Crystal record: SrAgGaN (P4/nmm)

SrAgGaN was built from SrCuGaN (P4/nmm; itself a constructed crystal) by replacing Cu by Ag.

Structure relaxed by r2SCAN in our DFT code. Relaxed separately: PBEsol (our DFT code) and the machine-learned potential PET-MAD-S 1.6.

Computing times, on virtual CPUs of a shared AMD EPYC server
Method | k-points | One run
r2SCAN (our DFT code) | 11×11×4 | 74 s on 1 CPU
PBEsol (our DFT code) | 11×11×4 | 46 s on 1 CPU
v2-sregTM (VASP) | 11×11×4 | not given
SCAN (VASP) | 11×11×4 | not given
HSE06 (our DFT code) | 9×9×3 | 52 s on 6 CPUs
HISS+SOC (our DFT code) | 9×9×3 | 2.4 min on 16 CPUs
PET-MAD-S 1.6 | n/a | under 1 s on 1 CPU
One run is the wall time to compute the 8-atom cell from scratch, at fixed geometry with those k-points, plus any analysis of its bands, orbitals and charges, which differs between methods.

The resistivity is only the part that phonons cause in a perfect, ordered crystal, by the Boltzmann equation with harmonic phonons and no thermal expansion. In tests, half of 74 compounds measured 1.1 to 2 times r2SCAN's value, or 1.2 to 2.1 times PBEsol's, in part from their defects. A quarter measured more, carbides often several times as much, and a few about a third less than was computed. The mean over directions is the inverse of the mean conductivity, and is near a polycrystal's value. The density of states is a broadened average over interpolated bands, and can be 20% or more from the value at the Fermi level itself.

Tetragonal, P4/nmm (No. 129, origin choice 1), with a = 3.922 Å, c = 9.893 Å
N 2c (0, 1/2, 0.370)
Ag 2a (0, 0, 0)
Ga 2c (0, 1/2, 0.186)
Sr 2c (1/2, 0, 0.375)

Property | r2SCAN | PBEsol | PET-MAD-S 1.6
Formation energy (eV/atom) | −0.511 | −0.474 | −0.538
Volume per atom (Å³) | 19.02 | 18.50 | 19.12
Resistivity from phonons at 300 K (mean over directions), in μΩ cm | 26.9 | 26.0 | n/a
Bulk modulus (GPa) | n/a | 80 | 71
Density of states at E_F (states/eV per atom) | 0.25 | 0.25 | n/a
Highest phonon at Γ (cm⁻¹) | n/a | 734 | 754

It has no band gap in r2SCAN. It has none in HSE06 or HISS+SOC either.

At 0 K, r2SCAN finds no imaginary vibration in a supercell of 256 atoms.